Relaxed surfaces of Cd2Ge2Sb3N (C2)

Miller indices refer to the conventional cell with roughly a = 12.2 Å, b = 6.2 Å, c = 5.9 Å, beta = 115.6°. A slab's termination, or an adsorbate's site, needn't be the most stable one. Unless it was free, the lattice is the bulk crystal's, which may come from another functional.

A (110) slab (6 Cd, 6 Ge, 3 N and 9 Sb atoms), relaxed in PBEsol with the first 8 atoms held:
24
Lattice="5.9052 0 0 -2.5975 6.3353 0 0 0 29.2395" pbc="T T F"
Cd 4.226 4.015 12.587
Sb 0.221 6.033 12.76
Cd 1.679 2.025 13.699
N 2.953 3.737 14.426
Ge 1.829 5.263 14.701
Sb -0.221 1.115 15.509
Ge 4.076 3.172 15.869
Sb 0 4.982 16.653
Sb 0.719 2.971 6.894
Cd 4.487 1.615 7.777
Cd -0.457 5.026 8.445
N 2.96 0.739 9.037
Ge 1.737 2.251 9.266
Sb 3.141 4.43 10.026
Ge 4.113 0.157 10.505
Sb 0.011 1.979 11.287
Cd 0.994 0.753 17.968
Sb 2.927 2.748 18.215
Cd 1.369 4.903 19.204
N 5.458 0.192 19.653
Ge 4.632 1.842 20.099
Ge -1.626 5.696 20.617
Sb 0.449 3.418 21.408
Sb 2.443 1.382 21.738

A (110) slab (12 Cd, 12 Ge, 6 N and 18 Sb atoms), relaxed in PBEsol with the first 20 atoms held:
48
Lattice="6.8472 0 0 -2.3668 10.9277 0 0 0 30.57" pbc="T T F"
Cd 4.352 0.031 12.587
Cd -0.255 5.495 12.587
Sb 0.891 2.97 12.76
Sb 3.131 8.434 12.76
Cd 3.477 3.142 13.699
Cd -1.13 8.606 13.699
N 4.578 1.314 14.426
N -0.029 6.778 14.426
Ge 6.416 1.775 14.701
Ge 1.809 7.239 14.701
Sb 3.356 5.246 15.509
Sb -1.251 10.709 15.509
Ge 3.629 0.489 15.869
Ge -0.978 5.953 15.869
Sb 0.003 3.574 16.653
Sb 2.243 9.038 16.653
Cd 2.536 4.35 17.983
Cd -2.071 9.814 17.983
Sb 3.683 1.826 18.156
Sb -0.924 7.29 18.156
Sb 4.672 3.789 6.816
Sb 0.547 8.047 7.389
Cd 4.561 6.29 7.777
Cd 0.225 3.779 8.211
Cd 2.631 9.454 8.678
N 1.814 2.567 9.052
Ge 3.622 2.998 9.154
N 4.187 7.853 9.24
Ge -0.885 8.515 9.545
Sb 0.735 6.29 9.73
Sb 5.164 0.959 10.036
Ge 0.884 1.704 10.406
Ge 3.182 6.933 10.616
Sb 4.224 4.585 11.281
Sb -0.594 10.327 11.439
Cd 1.659 7.887 19.165
Cd 6.244 2.197 19.295
N 2.532 5.844 19.562
N 0.502 0.256 19.723
Ge 4.375 6.063 20.031
Ge 2.325 0.659 20.1
Ge 1.453 5.083 20.918
Sb 1.627 9.785 21.244
Sb 5.31 3.93 21.372
Ge 4.277 10.599 21.469
Sb 2.683 2.821 21.812
Cd 0.174 7.401 21.858
Sb 4.306 7.81 22.043

A (10-1) slab (16 Cd, 16 Ge, 8 N and 24 Sb atoms), relaxed in PBEsol with the first 24 atoms held:
64
Lattice="11.0827 0 0 0 12.3653 0 0 0 25.6152" pbc="T T F"
N 5.163 1.615 11.334
Sb 10.704 2.155 11.334
Sb 2.447 5.041 11.294
N 5.163 7.798 11.334
Sb 10.704 8.338 11.334
Sb 2.447 11.223 11.294
Sb 7.879 5.041 11.375
Sb 7.879 11.223 11.375
Ge 6.286 0.631 12.532
Cd 3.944 3.085 12.532
Ge 6.286 6.814 12.532
Cd 3.944 9.268 12.532
Ge 9.392 3.723 13.083
Cd 0.652 6.177 13.083
Ge 9.392 9.905 13.083
Cd 0.652 12.359 13.083
Sb 7.799 1.949 14.241
Sb 7.799 8.132 14.241
Sb 2.148 1.949 14.321
N 10.515 4.707 14.281
Sb 4.974 5.247 14.281
Sb 2.148 8.132 14.321
N 10.515 10.889 14.281
Sb 4.974 11.429 14.281
Ge 10.798 9.09 7.092
Cd 1.878 12.042 7.89
Sb 3.076 2.117 8.184
Cd 0.601 6.745 8.166
Sb 3.3 8.47 8.229
Sb 5.199 5.007 8.334
N 0.437 10.47 8.271
Sb 4.944 10.999 8.278
Ge 9.522 4.314 8.377
N 0.206 4.647 8.525
Cd 7.654 6.189 8.546
Sb 8.922 8.595 9.046
Cd 9.763 11.554 9.154
Sb 8.803 1.85 9.254
Ge 1.241 3.503 9.566
Ge 1.367 9.545 9.646
Ge 4.131 0.531 10.101
Cd 6.283 3.105 10.111
Ge 4.173 6.712 10.082
Cd 6.273 9.306 10.104
Cd 9.487 0.103 15.503
Ge 0.544 3.69 15.517
Cd 9.494 6.289 15.503
Ge 0.54 9.872 15.513
Ge 3.445 0.534 16.045
Ge 3.441 6.707 16.047
Sb 6.485 11.305 16.648
Sb 6.456 5.113 16.668
N 4.572 1.686 16.963
Cd 8.467 3.334 17.035
N 4.565 7.876 16.953
Ge 6.38 1.543 17.059
Ge 6.369 7.716 17.064
Cd 8.459 9.488 17.057
Sb 10.722 1.913 17.313
Cd 3.901 3.664 17.272
Sb 10.733 8.096 17.316
Cd 3.919 9.865 17.252
Sb 1.691 5.225 17.429
Sb 1.694 11.408 17.419

A (100) slab (6 Cd, 6 Ge, 3 N and 9 Sb atoms), relaxed in PBEsol:
24
Lattice="5.9052 0 0 0 6.1827 0 0 0 30.8654" pbc="T T F"
Sb 4.236 3.873 7.473
Ge 2.139 2.317 8.498
Cd 3.792 6.1 8.816
Sb 0.171 3.939 9.678
N 3.069 1.538 10.024
Cd 1.64 0.069 11.048
Ge 4.266 2.471 11.135
Sb 2.936 4.284 12.554
Sb 5.825 1.233 12.851
Ge 4.435 5.667 14.239
Cd 1.025 3.287 14.312
Sb 2.598 1.003 15.433
N 5.55 4.656 15.433
Cd 4.17 3.287 16.553
Ge 0.76 5.667 16.626
Sb 5.276 1.233 18.015
Sb 2.259 4.284 18.312
Ge 0.929 2.471 19.73
Cd 3.555 0.069 19.817
N 2.126 1.538 20.841
Sb 5.024 3.939 21.187
Cd 1.403 6.1 22.05
Ge 3.056 2.317 22.367
Sb 0.959 3.873 23.392

A (201) slab (8 Cd, 8 Ge, 4 N and 12 Sb atoms), relaxed in PBEsol with the first 13 atoms held:
32
Lattice="6.1827 0 0 -3.0913 10.1428 0 0 0 26.7774" pbc="T T F"
Ge -0.631 5.589 11.193
Sb 4.233 3.358 11.674
Cd 0.006 1.545 12.371
Sb 0.936 9.659 12.411
Cd 3.097 7.629 12.451
Sb 1.142 5.817 13.148
Ge 2.46 3.586 13.629
N 1.476 1.991 14.021
Ge 2.46 0.396 14.412
Sb -1.949 8.308 14.893
Sb 4.027 4.466 15.631
Cd 0.006 6.495 15.59
Cd 0.006 2.437 15.671
Ge 5.009 1.074 7.727
N 4.363 2.73 8.067
Ge 4.611 4.523 8.179
Sb 0.826 7.786 8.182
Sb 0.902 5.002 9.041
Cd 3.3 6.967 9.101
Cd 2.606 2.547 9.511
Sb 0.758 0.535 9.791
Ge -0.504 8.752 10.35
N -1.565 7.224 10.842
Sb 4.129 0.633 16.467
Ge 2.373 8.492 16.867
N 1.514 6.811 17.136
Ge 2.598 5.306 17.697
Cd 1.926 0.939 18.25
Sb 0.738 3.5 18.259
Cd -0.047 6.521 18.633
Sb 3.152 9.209 19.268
Sb 3.785 6.48 19.864
